Relaxed structures from a DFT study of these cases:
- a Si vacancy near the interface of nitrided SiO2 on 4H-SiC(11-20)
- a Si vacancy with added 4 H near the interface of nitrided SiO2 on 4H-SiC(11-20)

They can include metastable forms and reference structures, such as a clean host or a free molecule. Learned potentials proposed many of the starting structures, and made any amorphous part.

A periodic cell (C68H4N12O60Si106, charge +2), relaxed in r2SCAN:
250
Lattice="10.6618 0 0 0 10.0772 0 0.2082 1.0451 27.3764" pbc="T T T"
Si 2.632 0.177 0.6
C 2.723 2.138 0.57
Si 0.948 2.889 0.637
Si 8.015 0.411 0.723
Si 9.946 5.394 0.677
Si 6.195 7.825 0.717
C 6.301 9.698 0.716
Si 6.266 2.863 0.787
Si 4.584 5.295 0.78
Si 0.931 7.85 0.776
N 7.85 2.16 0.924
N 6.208 4.614 0.912
N 0.871 4.651 0.863
N 4.622 7.046 0.922
N 10.005 7.143 0.914
N 1.003 9.612 0.865
C 0.04 2.137 2.144
C 8.931 4.677 2.134
C 3.616 9.668 2.143
Si 0.072 0.248 2.175
Si 5.373 0.272 2.21
Si 3.58 2.752 2.203
Si 8.911 2.787 2.179
C 3.579 4.65 2.23
Si 1.816 5.282 2.205
Si 7.162 5.294 2.204
C 1.869 7.162 2.234
C 7.199 7.182 2.173
Si 3.641 7.762 2.213
Si 8.975 7.808 2.187
C 8.959 9.71 2.167
C 5.346 2.155 2.26
Si 2.717 0.227 3.715
Si 8.067 0.258 3.738
C 2.693 2.126 3.741
Si 0.917 2.761 3.724
Si 9.818 5.292 3.727
Si 6.293 7.807 3.745
C 8.062 2.159 3.765
Si 6.27 2.776 3.768
C 0.931 4.653 3.761
C 6.282 4.67 3.776
Si 4.491 5.283 3.763
C 4.513 7.184 3.781
C 9.825 7.193 3.768
Si 0.953 7.803 3.759
C 0.936 9.695 3.757
C 6.284 9.699 3.754
Si 0.057 0.249 5.288
Si 5.391 0.248 5.287
C 0.049 2.142 5.292
C 5.38 2.143 5.308
Si 3.598 2.759 5.277
Si 8.938 2.771 5.291
C 3.601 4.649 5.304
C 8.936 4.66 5.289
Si 1.823 5.281 5.287
Si 7.162 5.292 5.296
C 1.837 7.179 5.306
C 7.17 7.187 5.31
Si 3.616 7.805 5.293
Si 8.944 7.81 5.295
C 3.612 9.694 5.286
C 8.941 9.698 5.298
C 2.715 2.14 6.838
C 8.047 2.146 6.846
Si 0.939 2.765 6.819
Si 6.271 2.771 6.827
C 0.939 4.653 6.839
C 6.273 4.661 6.849
Si 4.493 5.284 6.826
Si 9.829 5.289 6.818
C 4.499 7.181 6.846
C 9.829 7.183 6.847
Si 0.944 7.805 6.826
Si 6.275 7.807 6.838
C 0.944 9.693 6.85
Si 2.718 10.326 6.819
Si 8.054 10.33 6.826
C 6.276 9.695 6.858
C 5.38 2.145 8.377
C 10.714 2.141 8.378
Si 3.6 2.766 8.368
Si 8.94 2.767 8.366
C 3.603 4.652 8.376
C 8.939 4.655 8.375
Si 1.826 5.284 8.362
Si 7.169 5.293 8.364
C 1.829 7.18 8.374
C 7.171 7.188 8.411
Si 3.604 7.805 8.358
Si 8.947 7.807 8.371
C 3.605 9.695 8.386
C 8.942 9.694 8.386
Si 5.377 10.332 8.376
Si 10.72 10.327 8.378
C 2.712 2.139 9.935
C 8.043 2.142 9.927
Si 0.931 2.76 9.909
Si 6.271 2.771 9.886
C 0.94 4.65 9.917
C 6.275 4.665 9.913
Si 4.493 5.283 9.889
Si 9.828 5.278 9.899
C 4.51 7.178 9.894
C 9.823 7.175 9.93
Si 0.964 7.797 9.908
Si 6.258 7.806 9.924
Si 2.723 10.323 9.919
Si 8.054 10.329 9.903
C 0.941 9.687 9.956
C 6.28 9.694 9.971
C 5.377 2.174 11.432
C 3.623 4.67 11.445
Si 1.836 5.274 11.439
C 1.893 7.182 11.429
Si 3.7 7.789 11.436
Si 5.364 10.391 11.445
C 10.705 2.133 11.465
Si 3.577 2.775 11.468
Si 8.93 2.753 11.455
C 8.931 4.652 11.463
Si 7.15 5.218 11.45
Si 8.974 7.784 11.471
C 3.627 9.687 11.497
C 8.902 9.68 11.465
Si 10.727 10.315 11.503
C 7.095 7.218 11.568
C 6.388 7.291 12.863
Si 0.895 2.724 13.034
Si 6.254 2.761 12.976
C 0.946 4.628 12.999
C 6.272 4.605 13.009
Si 4.511 5.243 12.994
Si 9.859 5.274 12.977
C 4.861 7.167 12.968
C 9.93 7.164 12.979
Si 1.06 7.797 12.982
Si 2.709 10.334 13.031
Si 8.149 10.365 13.015
C 2.674 2.142 13.059
C 8.021 2.135 13.051
C 0.954 9.677 13.108
N 7.19 7.098 14.017
N 2.194 7.107 14.159
N 10.565 1.998 14.342
N 5.247 2.161 14.271
N 3.517 4.632 14.316
Si 8.865 7.81 14.347
N 8.976 9.571 14.324
Si 5.387 10.506 14.276
Si 1.911 5.403 14.418
Si 3.786 7.79 14.444
C 3.749 9.654 14.419
Si 3.643 2.879 14.488
C 8.977 4.669 14.545
Si 7.199 5.318 14.46
Si 8.991 2.768 14.573
Si 10.607 10.323 14.598
H 3.357 9.97 15.4
O 6.43 10.008 15.392
O 0.876 5.324 15.697
O 9.392 7.107 15.722
H 8.392 2.266 15.825
O 6.431 4.966 15.81
Si 9.916 5.537 15.929
O 4.32 7.283 15.868
O 3.135 2.521 15.99
O 0.434 9.861 16.084
Si 6.454 10.012 17.023
O 4.146 4.673 17.134
Si 5.726 5.045 17.261
Si 3.33 3.305 17.43
O 9.515 5.064 17.405
Si 4.689 7.604 17.419
O 6.397 1.447 17.529
O 5.189 9.137 17.503
O 7.823 9.365 17.511
Si 0.542 9.961 17.736
O 5.86 6.555 17.803
O 0.37 1.436 18.102
O 1.887 3.556 18.067
O 6.42 3.965 18.215
O 1.983 9.465 18.262
O 3.426 7.364 18.378
O 4.234 2.453 18.466
O 10.094 9.095 18.54
Si 5.851 2.505 18.62
Si 0.926 2.645 19.015
Si 9.857 5.015 18.999
Si 8.535 9.246 18.969
O 0.423 6.033 19.294
Si 2.768 8.507 19.324
O 10.297 3.52 19.416
O 7.869 7.98 19.709
O 8.6 5.474 19.908
O 8.291 10.542 19.908
O 4.008 9.254 20.031
O 6.333 2.216 20.103
O 1.798 2.142 20.266
O 1.793 7.898 20.456
Si 0.649 6.793 20.72
Si 8.414 6.865 20.749
Si 7.232 1.159 20.936
O 9.885 7.426 21.178
Si 4.584 9.754 21.462
O 6.173 10.115 21.452
Si 2.358 1.813 21.74
O 3.755 1.02 21.766
O 1.02 5.721 21.875
O 7.454 6.65 22.016
O 8.058 1.97 22.064
O 1.193 0.948 22.468
O 4.302 8.584 22.537
O 2.671 3.141 22.615
O 9.695 4.104 22.62
O 7.014 4.228 22.896
Si 8.329 3.276 23.005
Si 0.183 5.15 23.148
Si 6.839 5.799 23.276
O 5.302 6.303 23.545
Si 4.937 7.877 23.844
O 10.177 6.356 23.963
O 6.389 8.527 24.068
Si 1.024 10.838 24.068
Si 2.327 3.385 24.18
O 1.223 4.546 24.216
O 10.133 10.721 24.432
O 8.571 2.779 24.535
O 1.906 9.584 24.535
O 7.69 5.977 24.653
O 1.649 2.06 24.811
O 8.886 8.254 25.05
O 7.558 10.52 25.025
O 3.606 3.742 25.089
Si 9.096 6.654 25.106
O 4.006 8.216 25.14
Si 8.891 1.336 25.183
Si 7.432 8.931 25.203
Si 2.851 9.169 25.774
Si 4.045 3.998 26.616
O 9.534 6.125 26.579
O 6.915 8.4 26.639
O 3.393 10.489 26.627
O 9.166 1.339 26.776
O 5.596 3.479 26.842
H 0.406 3.62 26.784
O 1.891 8.369 26.81
O 4.11 5.626 26.853
H 5.965 11.089 27.204

A periodic cell (C68H4N12O60Si106), relaxed in r2SCAN:
250
Lattice="10.6618 0 0 0 10.0772 0 0.2082 1.0451 27.3764" pbc="T T T"
Si 2.627 0.172 0.595
C 2.716 2.134 0.56
Si 0.94 2.884 0.633
Si 8.009 0.405 0.724
Si 9.942 5.389 0.68
Si 6.189 7.82 0.71
C 6.295 9.694 0.7
Si 6.26 2.857 0.781
Si 4.58 5.29 0.776
Si 0.927 7.844 0.768
N 0.997 9.607 0.848
N 7.845 2.155 0.909
N 0.867 4.646 0.852
N 6.204 4.61 0.898
N 4.615 7.042 0.906
N 10.001 7.139 0.899
C 0.033 2.131 2.131
C 8.925 4.672 2.124
C 3.609 9.663 2.126
Si 0.066 0.242 2.167
Si 5.367 0.268 2.197
C 5.339 2.151 2.244
Si 3.573 2.748 2.2
Si 8.903 2.781 2.175
C 3.573 4.646 2.219
Si 1.81 5.276 2.201
Si 7.156 5.289 2.198
C 1.865 7.157 2.219
C 7.195 7.176 2.154
Si 3.636 7.757 2.206
Si 8.97 7.803 2.18
C 8.953 9.704 2.156
Si 2.709 0.223 3.708
Si 8.06 0.252 3.733
C 2.684 2.122 3.725
C 8.054 2.155 3.75
Si 0.909 2.756 3.72
C 0.925 4.649 3.747
Si 9.812 5.287 3.727
Si 6.287 7.803 3.733
C 0.928 9.691 3.738
C 6.276 9.695 3.727
Si 6.262 2.772 3.762
C 6.275 4.666 3.76
Si 4.484 5.278 3.761
C 4.507 7.179 3.766
C 9.819 7.188 3.751
Si 0.946 7.798 3.752
Si 0.05 0.244 5.28
Si 5.383 0.244 5.269
C 0.04 2.137 5.274
C 5.371 2.14 5.288
Si 3.589 2.756 5.273
Si 8.928 2.765 5.289
C 3.594 4.646 5.29
C 8.929 4.655 5.275
Si 1.815 5.277 5.284
Si 7.154 5.287 5.292
C 1.829 7.175 5.286
C 7.164 7.182 5.281
Si 3.608 7.802 5.287
Si 8.938 7.804 5.287
C 3.603 9.691 5.262
C 8.934 9.693 5.278
C 2.706 2.138 6.819
C 8.038 2.141 6.829
Si 0.929 2.761 6.816
Si 6.261 2.767 6.823
C 0.931 4.649 6.823
C 6.265 4.656 6.829
Si 4.487 5.281 6.825
Si 9.819 5.283 6.82
C 4.49 7.178 6.827
C 9.822 7.178 6.825
Si 0.937 7.801 6.818
Si 6.264 7.807 6.815
C 0.935 9.69 6.824
C 6.266 9.692 6.809
Si 2.711 10.322 6.81
Si 8.044 10.324 6.819
C 1.826 7.176 8.347
Si 5.377 10.328 8.341
C 5.371 2.143 8.354
C 10.703 2.136 8.357
Si 3.595 2.765 8.363
Si 8.926 2.76 8.371
C 8.928 4.649 8.362
C 3.598 4.654 8.362
Si 1.819 5.28 8.358
Si 7.155 5.285 8.368
C 7.157 7.18 8.356
Si 3.602 7.806 8.358
Si 8.932 7.802 8.363
C 3.599 9.694 8.354
C 8.933 9.69 8.361
Si 10.708 10.321 8.368
C 2.7 2.141 9.907
C 8.036 2.136 9.916
Si 0.921 2.756 9.902
Si 6.259 2.77 9.89
C 0.929 4.645 9.894
C 6.269 4.657 9.902
Si 4.495 5.282 9.898
Si 9.811 5.271 9.909
C 4.5 7.183 9.899
C 9.823 7.169 9.892
Si 0.939 7.801 9.878
Si 6.26 7.826 9.906
C 0.936 9.688 9.916
C 6.268 9.701 9.871
Si 2.708 10.327 9.898
Si 8.051 10.318 9.907
C 7.259 7.132 11.307
C 10.704 2.126 11.443
C 5.367 2.174 11.417
C 3.614 4.657 11.428
Si 1.831 5.266 11.421
C 1.836 7.178 11.387
Si 3.613 7.832 11.416
C 3.596 9.712 11.442
C 8.946 9.69 11.447
Si 5.377 10.341 11.386
Si 8.916 2.735 11.473
Si 3.582 2.77 11.452
C 8.926 4.631 11.46
Si 7.145 5.272 11.468
Si 8.982 7.809 11.474
Si 10.721 10.309 11.479
C 6.274 9.909 12.909
C 2.672 2.146 13.04
Si 0.895 2.716 13.015
Si 6.248 2.769 12.991
C 0.947 4.621 12.969
C 6.272 4.665 13.021
Si 4.494 5.266 12.995
Si 9.852 5.273 12.975
C 4.319 7.135 13.005
C 9.923 7.16 12.961
Si 1.012 7.795 12.952
Si 2.711 10.344 13.006
Si 8.082 10.253 13.027
C 8.018 2.118 13.055
C 0.965 9.672 13.077
N 2.106 7.09 14.178
N 10.589 1.987 14.323
N 5.229 2.165 14.284
N 3.516 4.61 14.312
N 7.411 7.086 14.333
Si 1.919 5.345 14.395
N 9.027 9.562 14.356
Si 5.353 10.48 14.392
Si 3.647 2.868 14.481
Si 7.276 5.423 14.477
Si 8.928 7.778 14.465
Si 3.646 7.879 14.54
C 3.656 9.722 14.5
Si 9.011 2.757 14.558
C 9.037 4.641 14.557
Si 10.604 10.313 14.568
H 3.141 10.092 15.396
O 6.355 10.105 15.586
O 0.98 5.158 15.722
O 9.798 7.126 15.737
H 8.436 2.245 15.82
O 6.469 4.86 15.784
Si 10.029 5.505 15.91
O 3.135 2.518 16.003
O 4.185 7.343 15.957
O 0.47 9.887 16.079
O 4.178 4.673 17.129
Si 5.771 5.019 17.207
Si 6.444 10.004 17.166
Si 3.353 3.317 17.419
O 9.59 5.05 17.404
Si 4.698 7.581 17.473
O 7.838 9.343 17.573
O 5.208 9.098 17.671
Si 0.567 9.952 17.713
O 6.452 1.4 17.777
O 5.894 6.534 17.75
O 0.44 1.425 18.125
O 1.925 3.579 18.099
O 1.992 9.389 18.239
O 6.429 3.982 18.253
O 4.244 2.481 18.496
O 3.501 7.319 18.525
O 10.121 9.137 18.589
Si 5.852 2.549 18.711
Si 0.971 2.648 19.018
Si 9.904 5.009 18.986
Si 8.562 9.273 19.009
O 0.465 6.028 19.326
O 10.342 3.52 19.445
Si 2.773 8.501 19.352
O 7.91 8.009 19.777
O 8.643 5.478 19.901
O 8.286 10.572 19.952
O 3.937 9.356 20.074
O 6.318 2.312 20.225
O 1.841 2.138 20.278
O 1.803 7.908 20.508
Si 0.679 6.783 20.746
Si 8.449 6.853 20.758
Si 7.224 1.193 20.965
O 9.914 7.394 21.228
Si 4.571 9.79 21.489
O 6.16 10.14 21.468
Si 2.363 1.829 21.759
O 3.766 1.05 21.884
O 1.054 5.714 21.912
O 7.473 6.621 22.019
O 8.073 1.957 22.12
O 1.184 0.965 22.473
O 4.308 8.581 22.532
O 2.636 3.173 22.627
O 9.694 4.117 22.644
O 7.012 4.216 22.93
Si 8.337 3.276 23.032
Si 0.19 5.158 23.168
Si 6.847 5.794 23.279
O 5.31 6.304 23.545
Si 4.943 7.879 23.837
O 10.184 6.371 23.974
O 6.394 8.532 24.057
Si 1.025 10.838 24.069
Si 2.313 3.391 24.197
O 1.202 4.545 24.261
O 10.136 10.717 24.437
O 1.909 9.581 24.524
O 8.591 2.79 24.566
O 7.693 5.985 24.658
O 1.649 2.055 24.822
O 7.56 10.527 25.015
O 3.604 3.743 25.086
Si 9.097 6.662 25.112
O 4.009 8.217 25.132
O 8.887 8.262 25.052
Si 8.896 1.335 25.191
Si 7.431 8.937 25.198
Si 2.851 9.167 25.768
Si 4.039 3.995 26.617
O 9.529 6.124 26.579
O 6.903 8.402 26.623
O 3.391 10.488 26.614
O 9.167 1.322 26.779
O 5.592 3.477 26.83
H 0.404 3.617 26.776
O 4.106 5.624 26.843
O 1.886 8.366 26.795
H 5.965 11.084 27.185

A periodic cell (C68H4N12O60Si106, charge +1, net moment 1 μB), relaxed in r2SCAN:
250
Lattice="10.6618 0 0 0 10.0772 0 0.2082 1.0451 27.3764" pbc="T T T"
Si 2.645 0.167 0.603
C 2.734 2.125 0.568
Si 0.96 2.873 0.637
Si 8.028 0.393 0.727
Si 9.962 5.38 0.676
Si 6.206 7.808 0.713
C 6.315 9.681 0.708
Si 6.277 2.845 0.78
Si 4.599 5.279 0.78
Si 0.947 7.836 0.772
N 7.863 2.143 0.912
N 0.887 4.636 0.855
N 6.222 4.597 0.9
N 4.635 7.029 0.919
N 10.023 7.129 0.902
N 1.017 9.599 0.86
C 0.053 2.119 2.138
C 8.947 4.659 2.124
C 3.63 9.65 2.136
Si 0.087 0.231 2.174
Si 5.388 0.254 2.204
C 5.359 2.137 2.248
Si 3.594 2.736 2.204
Si 8.923 2.769 2.173
C 3.595 4.633 2.226
Si 1.832 5.264 2.203
Si 7.177 5.275 2.196
C 1.887 7.145 2.225
C 7.217 7.162 2.158
Si 3.657 7.744 2.214
Si 8.992 7.79 2.179
C 8.974 9.691 2.161
Si 2.732 0.208 3.715
Si 8.082 0.238 3.733
C 2.707 2.107 3.734
Si 0.931 2.742 3.723
Si 9.835 5.272 3.721
Si 6.313 7.787 3.737
C 0.952 9.676 3.748
C 6.3 9.679 3.738
C 8.076 2.14 3.752
Si 6.284 2.755 3.762
C 0.948 4.635 3.753
C 6.298 4.649 3.762
Si 4.508 5.263 3.764
C 4.532 7.165 3.778
C 9.845 7.173 3.75
Si 0.972 7.783 3.756
Si 0.074 0.228 5.284
Si 5.407 0.225 5.276
C 0.063 2.122 5.282
C 5.393 2.119 5.293
Si 3.612 2.738 5.277
Si 8.951 2.749 5.284
C 3.619 4.629 5.299
C 8.953 4.638 5.274
Si 1.842 5.261 5.285
Si 7.178 5.269 5.287
C 1.862 7.158 5.295
C 7.193 7.164 5.289
Si 3.638 7.785 5.3
Si 8.969 7.788 5.28
C 3.627 9.673 5.277
C 8.959 9.676 5.281
C 2.728 2.12 6.831
C 8.058 2.121 6.827
Si 0.953 2.745 6.817
Si 6.28 2.742 6.821
C 0.958 4.634 6.83
C 6.286 4.631 6.827
Si 4.511 5.262 6.83
Si 9.847 5.265 6.808
C 9.867 7.16 6.815
Si 0.981 7.785 6.824
Si 6.299 7.784 6.823
C 0.962 9.672 6.837
C 6.29 9.669 6.828
Si 2.736 10.303 6.821
Si 8.067 10.306 6.813
C 4.526 7.159 6.85
Si 8.978 7.78 8.329
C 5.384 2.109 8.356
C 10.723 2.12 8.363
Si 3.614 2.748 8.369
Si 8.947 2.742 8.355
C 3.621 4.64 8.377
C 8.952 4.627 8.351
Si 1.846 5.265 8.361
Si 7.178 5.251 8.35
C 7.21 7.144 8.36
C 1.879 7.161 8.375
Si 3.663 7.788 8.391
C 3.62 9.672 8.381
C 8.953 9.67 8.359
Si 0.066 10.305 8.368
Si 5.393 10.296 8.356
C 2.716 2.132 9.926
C 8.045 2.12 9.896
Si 0.934 2.744 9.903
Si 6.264 2.717 9.885
C 0.948 4.633 9.902
C 6.268 4.601 9.875
Si 4.517 5.269 9.907
Si 9.833 5.251 9.882
C 9.861 7.148 9.865
Si 0.983 7.788 9.894
Si 6.42 7.79 9.927
C 0.945 9.675 9.932
C 6.29 9.671 9.906
Si 2.722 10.312 9.914
Si 8.057 10.317 9.883
C 4.604 7.168 9.972
Si 8.901 7.816 11.308
C 5.377 2.094 11.436
C 10.698 2.117 11.444
Si 8.908 2.712 11.445
C 8.929 4.603 11.426
Si 7.145 5.198 11.404
Si 1.835 5.264 11.43
C 1.882 7.174 11.431
C 8.915 9.692 11.433
Si 5.379 10.256 11.433
Si 3.59 2.758 11.471
C 3.629 4.675 11.458
Si 3.685 7.818 11.479
C 3.593 9.693 11.475
Si 10.706 10.301 11.475
Si 9.809 5.28 12.927
C 9.795 7.172 12.893
Si 0.971 7.801 12.946
C 7.973 2.082 13.023
Si 0.864 2.73 13.012
Si 6.225 2.736 12.97
C 0.907 4.637 12.975
C 6.231 4.619 12.987
Si 4.501 5.32 13.018
C 6.243 9.478 13.02
Si 2.679 10.345 13.017
Si 8.025 10.253 12.999
C 2.644 2.153 13.053
C 4.73 7.276 13.095
C 0.922 9.681 13.085
C 6.096 7.961 13.345
N 7.114 7.286 13.986
N 2.035 7.113 14.196
N 10.531 2.027 14.325
N 5.208 2.117 14.26
N 3.479 4.648 14.314
Si 8.842 7.882 14.325
N 8.979 9.605 14.334
Si 1.852 5.385 14.405
Si 7.149 5.41 14.365
Si 5.303 10.44 14.416
Si 8.931 2.766 14.517
Si 3.626 2.883 14.477
C 8.912 4.699 14.496
Si 3.575 7.856 14.528
C 3.602 9.707 14.513
Si 10.572 10.349 14.571
H 3.088 10.068 15.413
O 6.328 10.08 15.594
O 0.82 5.263 15.689
O 9.386 7.122 15.669
H 8.352 2.299 15.795
O 6.395 5.145 15.755
Si 9.866 5.541 15.883
O 4.154 7.347 15.947
O 3.142 2.546 16.007
O 0.407 9.903 16.079
O 4.136 4.721 17.108
Si 5.711 5.114 17.212
Si 6.371 10.026 17.188
Si 3.327 3.357 17.425
O 9.47 5.119 17.386
Si 4.598 7.629 17.482
O 5.095 9.155 17.647
O 7.745 9.34 17.604
O 6.391 1.44 17.741
Si 0.507 9.995 17.722
O 5.806 6.604 17.815
O 0.377 1.473 18.1
O 1.884 3.607 18.07
O 6.429 4.019 18.141
O 1.931 9.454 18.262
O 4.229 2.562 18.517
O 3.377 7.352 18.49
O 10.055 9.163 18.566
Si 5.844 2.61 18.686
Si 0.915 2.693 19.001
Si 9.826 5.059 18.971
Si 8.506 9.299 19.028
O 0.391 6.074 19.301
O 10.277 3.566 19.39
Si 2.7 8.535 19.364
O 7.859 8.048 19.813
O 8.571 5.515 19.893
O 8.259 10.622 19.933
O 3.905 9.336 20.068
O 6.348 2.398 20.186
O 1.772 2.192 20.27
O 1.734 7.937 20.511
Si 0.623 6.797 20.742
Si 8.396 6.878 20.78
Si 7.202 1.249 20.952
O 9.866 7.409 21.237
O 6.122 10.2 21.414
Si 4.542 9.817 21.472
Si 2.325 1.862 21.743
O 3.73 1.083 21.817
O 1.013 5.711 21.882
O 7.433 6.632 22.037
O 8.044 1.981 22.124
O 1.169 0.979 22.465
O 4.309 8.624 22.536
O 2.621 3.193 22.62
O 9.675 4.12 22.648
O 6.992 4.228 22.956
Si 8.318 3.289 23.052
Si 10.834 5.163 23.163
Si 6.823 5.805 23.307
O 5.288 6.324 23.559
Si 4.942 7.906 23.837
O 10.166 6.378 23.963
O 6.401 8.545 24.049
Si 1.016 10.852 24.064
Si 2.306 3.408 24.195
O 1.201 4.568 24.25
O 10.127 10.723 24.426
O 1.908 9.6 24.524
O 8.582 2.794 24.579
O 7.681 5.999 24.677
O 1.635 2.072 24.812
O 7.556 10.532 25.031
O 3.598 3.746 25.089
Si 9.095 6.669 25.117
O 4.013 8.24 25.131
O 8.89 8.27 25.059
Si 8.896 1.337 25.197
Si 7.432 8.941 25.2
Si 2.852 9.183 25.766
Si 4.051 3.988 26.617
O 9.545 6.122 26.576
O 6.902 8.392 26.621
O 3.401 10.496 26.616
O 9.186 1.312 26.783
O 5.603 3.467 26.83
H 0.42 3.607 26.783
O 4.121 5.616 26.849
O 1.9 8.369 26.795
H 5.982 11.073 27.195
